Relaxed point defects in GaTaO4 (Pbcn)

Each is one defect in a periodic cell, named by the atoms that it adds and removes. Nearby atoms may have rearranged, and its site needn't be the most stable one. Unless it was free, the lattice is the bulk crystal's, which may come from another functional.

One interstitial F atom (FGa16O64Ta16, charge -1), loosely relaxed in r2SCAN:
97
Lattice="0 0 -9.7018 9.0091 0 -4.8509 0 -11.5848 0" pbc="T T T"
Ga 9 -10.803 -13.322
Ta 6.755 -1.97 -13.324
O 7.814 -6.468 -12.597
O 7.811 -3.565 -12.514
O 7.92 -0.682 -12.52
O 7.982 -9.351 -12.439
O 5.542 -10.953 -11.715
O 5.761 -8.007 -11.748
O 5.687 -5.083 -11.729
O 5.548 -2.217 -11.748
Ta 6.728 -9.647 -10.888
Ga 6.809 -6.57 -10.916
Ta 4.52 -3.83 -10.895
Ga 4.467 -0.777 -10.917
F 8.75 -6.881 -10.438
O 7.907 -10.958 -10.089
O 3.331 -10.923 -10.105
O 3.252 -7.996 -10.059
O 3.343 -5.095 -10.079
O 7.742 -4.892 -10.098
O 3.446 -2.213 -10.07
O 7.975 -2.187 -10.058
O 7.468 -8.387 -9.708
O 5.352 -9.439 -9.358
O 1.01 -9.376 -9.342
O 1.157 -6.466 -9.303
O 5.69 -6.48 -9.329
O 1.21 -3.578 -9.312
O 5.675 -3.541 -9.302
O 1.074 -0.694 -9.292
O 5.555 -0.702 -9.296
Ga 4.432 -10.844 -8.486
Ga 8.992 -10.791 -8.493
Ta 0.004 -7.764 -8.5
Ta 4.514 -7.785 -8.517
Ga 2.26 -5.037 -8.47
Ga 6.739 -4.993 -8.48
Ta 2.237 -1.984 -8.501
Ta 6.754 -1.949 -8.491
O 3.357 -6.494 -7.66
O 7.866 -6.446 -7.705
O 3.4 -0.706 -7.654
O 7.916 -0.677 -7.661
O 3.462 -9.379 -7.629
O 8.03 -9.38 -7.552
O 3.29 -3.572 -7.637
O 7.787 -3.55 -7.631
O 1.3 -8.027 -6.975
O 1.09 -10.888 -6.874
O 5.583 -10.891 -6.881
O 5.738 -8.013 -6.935
O 1.183 -5.092 -6.85
O 5.673 -5.098 -6.884
O 1.038 -2.189 -6.897
O 5.55 -2.193 -6.9
Ta 2.267 -9.595 -6.074
Ta 6.768 -9.617 -6.079
Ga 6.772 -6.568 -6.088
Ta 0.004 -3.784 -6.064
Ta 4.512 -3.799 -6.073
Ta 9.005 -3.804 -6.064
Ga 0.002 -0.756 -6.058
Ga 4.504 -0.763 -6.052
Ga 9.005 -0.757 -6.057
Ga 2.257 -6.555 -6.023
O 7.839 -5.092 -5.271
O 3.422 -10.892 -5.239
O 7.911 -10.904 -5.221
O 3.326 -8.027 -5.21
O 7.793 -8 -5.212
O 3.381 -5.075 -5.238
O 3.467 -2.211 -5.219
O 7.977 -2.206 -5.211
O 5.563 -9.379 -4.461
O 1.013 -9.344 -4.51
O 5.67 -6.481 -4.479
O 1.233 -3.574 -4.474
O 5.726 -3.566 -4.486
O 1.091 -0.674 -4.448
O 5.59 -0.698 -4.449
O 1.43 -6.496 -4.266
Ta 0.002 -7.727 -3.739
Ga 6.748 -5.012 -3.655
Ga 4.504 -10.812 -3.629
Ta 4.531 -7.763 -3.631
Ga 2.337 -4.993 -3.594
Ta 2.235 -1.97 -3.645
O 3.474 -9.364 -2.784
O 3.316 -3.552 -2.775
O 3.405 -0.7 -2.835
O 3.453 -6.47 -2.741
O 1.202 -7.994 -2.069
O 1.037 -2.2 -2.054
O 1.084 -10.899 -2.043
O 1.198 -5.062 -1.998
Ta 2.226 -9.59 -1.232
Ga 2.235 -6.566 -1.227

One interstitial F atom (FGa16O64Ta16, charge +1), loosely relaxed in r2SCAN:
97
Lattice="0 0 -9.7018 9.0091 0 -4.8509 0 -11.5848 0" pbc="T T T"
Ga 8.862 -10.927 -13.254
Ta 8.923 -7.712 -13.282
O 7.948 -9.383 -12.494
O 7.809 -6.465 -12.488
O 7.756 -3.597 -12.486
O 7.851 -0.749 -12.457
O 5.723 -8.011 -11.799
O 5.499 -2.223 -11.753
O 5.571 -10.898 -11.731
O 5.625 -5.123 -11.721
Ta 6.718 -9.614 -10.911
Ga 6.685 -6.558 -10.872
Ta 4.466 -3.819 -10.898
Ta 8.979 -3.839 -10.912
Ga 4.475 -0.787 -10.906
Ga 8.982 -0.81 -10.872
O 3.571 -7.662 -10.427
O 3.39 -10.924 -10.116
O 7.882 -10.89 -10.093
O 7.764 -8.011 -10.056
O 3.268 -5.06 -10.107
O 7.814 -5.113 -10.087
O 3.427 -2.219 -10.062
O 7.937 -2.239 -10.052
O 2.86 -8.487 -9.446
F 0.867 -9.515 -9.325
O 5.475 -9.358 -9.343
O 1.131 -6.51 -9.321
O 1.175 -3.588 -9.326
O 5.687 -3.585 -9.33
O 1.031 -0.69 -9.274
O 5.565 -0.695 -9.303
O 5.677 -6.48 -9.238
Ga 4.462 -10.844 -8.487
Ga 8.962 -10.828 -8.483
Ta 8.976 -7.785 -8.505
Ga 2.217 -5.036 -8.483
Ga 6.746 -5.019 -8.467
Ta 2.21 -1.987 -8.486
Ta 6.727 -1.982 -8.482
Ta 4.525 -7.788 -8.405
O 3.319 -6.491 -7.678
O 3.385 -0.713 -7.67
O 7.898 -0.697 -7.659
O 7.948 -9.377 -7.619
O 7.854 -6.498 -7.648
O 3.255 -3.592 -7.643
O 7.761 -3.574 -7.628
O 3.53 -9.461 -7.467
O 1.039 -10.916 -6.868
O 5.594 -10.928 -6.877
O 1.195 -8.061 -6.946
O 5.713 -7.998 -6.882
O 1.125 -5.139 -6.882
O 5.665 -5.113 -6.856
O 1.002 -2.233 -6.904
O 5.511 -2.232 -6.909
Ta 6.733 -9.65 -6.051
Ga 2.217 -6.602 -6.076
Ga 6.785 -6.561 -6.051
Ta 4.468 -3.837 -6.085
Ga 4.473 -0.803 -6.068
Ta 2.236 -9.672 -6.032
Ta 8.965 -3.796 -6.048
Ga 8.982 -0.783 -6.047
O 3.304 -5.125 -5.28
O 3.382 -10.961 -5.214
O 7.883 -10.923 -5.216
O 3.254 -8.028 -5.206
O 7.794 -8.025 -5.18
O 7.83 -5.106 -5.22
O 3.44 -2.238 -5.213
O 7.938 -2.22 -5.208
O 5.518 -9.382 -4.495
O 1.132 -6.511 -4.462
O 5.663 -6.481 -4.466
O 1.183 -3.576 -4.499
O 5.677 -3.589 -4.476
O 5.578 -0.718 -4.465
O 1.014 -9.387 -4.439
O 1.051 -0.697 -4.428
Ga 4.529 -10.861 -3.664
Ta 4.493 -7.735 -3.674
Ga 2.221 -5.004 -3.688
Ga 6.702 -5.012 -3.629
Ta 2.238 -1.984 -3.627
Ta 6.702 -2.023 -3.628
O 3.465 -9.426 -2.852
O 3.303 -6.462 -2.895
O 3.258 -3.581 -2.796
O 3.399 -0.698 -2.82
O 1.105 -5.065 -2.085
O 1.059 -10.896 -2.003
O 1.224 -8.032 -2.003
O 1.015 -2.21 -2.043
Ta 2.309 -9.64 -1.374
Ga 2.134 -6.451 -1.286

One interstitial F atom (FGa16O64Ta16, charge +3), loosely relaxed in r2SCAN:
97
Lattice="0 0 -9.7018 9.0091 0 -4.8509 0 -11.5848 0" pbc="T T T"
Ga 8.938 -10.958 -13.289
Ga 6.691 -5.059 -13.261
Ta 6.783 -2.037 -13.345
Ta 8.75 -7.889 -13.128
O 7.929 -9.463 -12.505
O 7.797 -3.648 -12.489
O 7.906 -0.768 -12.472
O 7.689 -6.548 -12.405
O 5.658 -8.083 -11.761
O 5.542 -2.264 -11.76
O 5.593 -10.927 -11.73
O 5.608 -5.142 -11.679
Ta 8.986 -3.858 -10.891
Ta 4.502 -3.792 -10.894
Ga 4.509 -0.797 -10.916
Ta 6.682 -9.662 -10.809
Ga 6.627 -6.612 -10.832
O 3.415 -10.895 -10.11
O 7.915 -10.927 -10.094
O 3.251 -8.061 -10.074
O 7.763 -8.05 -10.073
O 3.309 -5.145 -10.086
O 7.833 -5.144 -10.091
O 7.983 -2.275 -10.057
O 3.474 -2.215 -10.057
O 1.06 -6.912 -9.607
F 1.024 -9.468 -9.31
O 5.509 -9.399 -9.3
O 5.728 -3.608 -9.309
O 1.293 -3.522 -9.342
O 1.086 -0.667 -9.313
O 5.598 -0.706 -9.303
O 5.628 -6.514 -9.234
O 0.405 -5.841 -9.135
Ga 4.465 -10.853 -8.483
Ga 6.786 -5.038 -8.469
Ta 6.748 -1.989 -8.488
Ta 2.239 -1.931 -8.469
Ta 4.459 -7.802 -8.429
Ga 2.414 -4.862 -8.429
O 3.434 -9.397 -7.651
O 3.255 -6.484 -7.734
O 7.863 -6.522 -7.664
O 7.94 -0.717 -7.673
O 7.98 -9.388 -7.645
O 7.838 -3.617 -7.606
O 3.384 -3.502 -7.617
O 3.434 -0.688 -7.648
O 1.174 -8.03 -6.969
O 1.064 -10.919 -6.889
O 5.602 -10.922 -6.895
O 5.694 -8.051 -6.898
O 1.18 -5.117 -6.946
O 1.049 -2.241 -6.911
O 5.601 -2.243 -6.891
O 5.74 -5.143 -6.839
Ta 6.778 -9.667 -6.103
Ga 2.226 -6.59 -6.09
Ga 6.769 -6.644 -6.091
Ta 4.554 -3.852 -6.051
Ga 4.555 -0.809 -6.08
Ta 2.264 -9.679 -6.046
Ga 0.004 -0.825 -6.028
O 3.437 -10.938 -5.256
O 3.281 -8.038 -5.266
O 3.349 -5.129 -5.306
O 7.938 -10.911 -5.224
O 7.78 -8.055 -5.17
O 7.955 -5.197 -5.185
O 8.014 -2.25 -5.203
O 3.522 -2.245 -5.213
O 1.034 -9.394 -4.506
O 5.556 -9.412 -4.504
O 1.164 -6.495 -4.481
O 5.707 -6.501 -4.476
O 1.232 -3.606 -4.496
O 5.764 -3.642 -4.478
O 1.107 -0.715 -4.451
O 5.634 -0.743 -4.469
Ga 4.576 -10.887 -3.67
Ta 0.012 -7.787 -3.667
Ta 4.561 -7.816 -3.731
Ga 2.274 -5.035 -3.683
Ta 2.318 -1.992 -3.694
Ga 0.008 -10.844 -3.648
O 3.478 -9.445 -2.873
O 3.397 -6.502 -2.93
O 3.287 -3.603 -2.794
O 3.441 -0.713 -2.832
O 1.27 -8.052 -2.109
O 1.078 -2.213 -2.062
O 1.085 -10.9 -2.03
O 1.208 -5.145 -2.007
Ta 2.353 -9.64 -1.381
Ga 2.435 -6.589 -1.345
Ta 0.145 -3.724 -1.299
Ga 0 -0.766 -1.22

One interstitial F atom (FGa16O64Ta16, atomic moments summing to 0.9 μB), loosely relaxed in r2SCAN:
97
Lattice="0 0 -9.7018 9.0091 0 -4.8509 0 -11.5848 0" pbc="T T T"
Ta 6.763 -1.956 -13.331
O 7.821 -6.425 -12.612
O 7.806 -3.551 -12.51
O 7.924 -0.667 -12.523
O 7.994 -9.337 -12.42
O 5.659 -5.052 -11.773
O 5.544 -2.204 -11.754
O 5.55 -10.953 -11.727
O 5.803 -7.995 -11.721
Ta 6.713 -9.69 -10.958
Ga 6.731 -6.461 -10.973
Ta 2.243 -9.605 -10.908
Ga 2.263 -6.55 -10.916
Ta 4.504 -3.8 -10.897
Ga 4.47 -0.783 -10.909
F 8.541 -7.174 -10.458
O 3.37 -10.91 -10.092
O 7.91 -10.95 -10.104
O 3.28 -7.993 -10.056
O 3.351 -5.092 -10.081
O 7.779 -4.969 -10.108
O 3.447 -2.211 -10.069
O 7.974 -2.198 -10.064
O 7.412 -8.484 -9.495
O 5.414 -9.44 -9.371
O 1.02 -9.359 -9.337
O 1.17 -6.458 -9.309
O 5.702 -6.479 -9.337
O 1.214 -3.572 -9.318
O 5.697 -3.556 -9.32
O 1.087 -0.683 -9.299
O 5.565 -0.7 -9.302
Ga 0.013 -10.799 -8.477
Ga 4.466 -10.846 -8.471
Ga 9.004 -10.806 -8.499
Ta 4.514 -7.764 -8.502
Ta 0.008 -7.728 -8.497
Ga 2.259 -5.02 -8.473
Ga 6.755 -4.998 -8.48
Ta 2.237 -1.975 -8.49
Ta 6.762 -1.956 -8.491
O 3.368 -6.48 -7.665
O 7.869 -6.452 -7.688
O 3.408 -0.698 -7.657
O 7.922 -0.678 -7.665
O 3.481 -9.371 -7.637
O 3.287 -3.57 -7.639
O 7.795 -3.555 -7.641
O 8.055 -9.404 -7.511
O 1.31 -8.009 -6.977
O 1.095 -10.883 -6.877
O 5.593 -10.89 -6.87
O 5.747 -8.021 -6.933
O 1.169 -5.111 -6.859
O 5.672 -5.102 -6.886
O 1.037 -2.193 -6.903
O 5.547 -2.197 -6.908
Ta 2.264 -9.592 -6.085
Ga 6.77 -6.565 -6.081
Ta 0.008 -3.792 -6.067
Ta 4.514 -3.801 -6.077
Ga 0.001 -0.764 -6.061
Ga 4.505 -0.769 -6.052
Ta 6.763 -9.622 -6.042
Ga 2.266 -6.548 -6.033
O 7.84 -5.087 -5.283
O 3.416 -10.881 -5.249
O 7.918 -10.902 -5.208
O 3.321 -8.009 -5.198
O 7.794 -7.998 -5.196
O 3.37 -5.082 -5.243
O 3.465 -2.208 -5.221
O 7.978 -2.201 -5.214
O 1.006 -9.337 -4.514
O 5.668 -6.481 -4.473
O 1.225 -3.57 -4.486
O 5.723 -3.548 -4.499
O 1.092 -0.673 -4.456
O 5.561 -9.379 -4.439
O 5.584 -0.684 -4.447
O 1.317 -6.461 -4.342
Ga 6.751 -4.98 -3.684
Ga 4.475 -10.815 -3.64
Ta 4.524 -7.76 -3.636
Ta 0.038 -7.743 -3.634
Ga 2.309 -4.999 -3.613
Ta 2.242 -1.97 -3.648
O 3.485 -9.357 -2.77
O 3.416 -6.475 -2.771
O 3.3 -3.553 -2.784
O 3.404 -0.69 -2.827
O 1.22 -7.984 -2.055
O 1.037 -2.198 -2.058
O 1.101 -10.892 -2.036
O 1.198 -5.071 -2.005
Ta 0.006 -3.8 -1.219
Ga -0.001 -0.757 -1.208

One interstitial F atom (FGa16O64Ta16, charge +2, atomic moments summing to 0.9 μB), loosely relaxed in r2SCAN:
97
Lattice="0 0 -9.7018 9.0091 0 -4.8509 0 -11.5848 0" pbc="T T T"
Ga 8.928 -10.954 -13.297
Ga 6.735 -5.033 -13.315
Ta 8.782 -7.863 -13.163
O 7.945 -9.444 -12.508
O 7.796 -3.62 -12.485
O 7.893 -0.754 -12.474
O 7.711 -6.523 -12.444
O 5.675 -8.072 -11.772
O 5.535 -2.256 -11.757
O 5.595 -10.921 -11.731
O 5.627 -5.124 -11.715
Ga 6.646 -6.589 -10.863
Ta 4.5 -3.804 -10.906
Ta 8.984 -3.839 -10.882
Ga 4.511 -0.804 -10.911
Ga 9.008 -0.811 -10.882
Ta 6.689 -9.65 -10.828
O 3.422 -10.905 -10.109
O 7.916 -10.914 -10.097
O 3.324 -8.092 -10.107
O 7.77 -8.034 -10.081
O 3.315 -5.154 -10.088
O 7.822 -5.136 -10.093
O 3.464 -2.222 -10.06
O 7.973 -2.248 -10.052
O 1.181 -7.083 -9.629
F 1.044 -9.509 -9.318
O 5.534 -9.405 -9.296
O 5.632 -6.513 -9.261
O 5.716 -3.6 -9.322
O 1.255 -3.528 -9.34
O 1.075 -0.674 -9.311
O 5.594 -0.71 -9.301
O 0.735 -5.995 -8.949
Ga 4.475 -10.856 -8.482
Ga 6.763 -5.029 -8.474
Ta 6.75 -1.993 -8.473
Ta 2.229 -1.946 -8.479
Ta 4.477 -7.797 -8.435
Ga 2.379 -4.883 -8.433
O 3.443 -9.394 -7.656
O 3.258 -6.497 -7.73
O 7.859 -6.513 -7.677
O 3.42 -0.689 -7.658
O 7.925 -0.702 -7.673
O 7.983 -9.383 -7.648
O 7.819 -3.605 -7.626
O 3.352 -3.51 -7.623
O 1.182 -8.033 -6.957
O 1.062 -10.915 -6.894
O 5.595 -10.916 -6.886
O 5.714 -8.026 -6.9
O 5.677 -5.132 -6.875
O 1.036 -2.228 -6.909
O 5.576 -2.235 -6.891
O 1.209 -5.068 -6.846
Ta 2.256 -9.669 -6.056
Ta 6.773 -9.656 -6.103
Ga 2.231 -6.584 -6.079
Ga 6.791 -6.579 -6.079
Ga 4.518 -0.816 -6.074
Ta 4.53 -3.843 -6.038
O 3.429 -10.93 -5.259
O 3.287 -8.038 -5.265
O 3.347 -5.13 -5.279
O 7.938 -10.906 -5.237
O 7.785 -8.044 -5.178
O 7.852 -5.116 -5.233
O 3.482 -2.24 -5.205
O 7.989 -2.24 -5.205
O 1.032 -9.394 -4.51
O 5.561 -9.414 -4.505
O 1.168 -6.502 -4.467
O 5.698 -6.496 -4.482
O 1.211 -3.595 -4.47
O 5.72 -3.611 -4.467
O 5.619 -0.735 -4.473
O 1.098 -0.705 -4.448
Ga 4.569 -10.892 -3.672
Ta 0.002 -7.784 -3.67
Ta 4.57 -7.81 -3.741
Ga 2.254 -5.027 -3.669
Ga 0.004 -10.841 -3.645
Ta 2.271 -1.995 -3.643
Ta 6.769 -2.032 -3.649
O 3.487 -9.451 -2.882
O 3.404 -6.502 -2.935
O 3.279 -3.606 -2.785
O 3.434 -0.708 -2.823
O 1.285 -8.075 -2.122
O 1.044 -2.237 -2.056
O 1.087 -10.911 -2.032
O 1.202 -5.169 -1.995
Ta 2.366 -9.654 -1.39
Ga 2.456 -6.604 -1.356
Ta 0.047 -3.831 -1.232
Ga 0.002 -0.797 -1.226
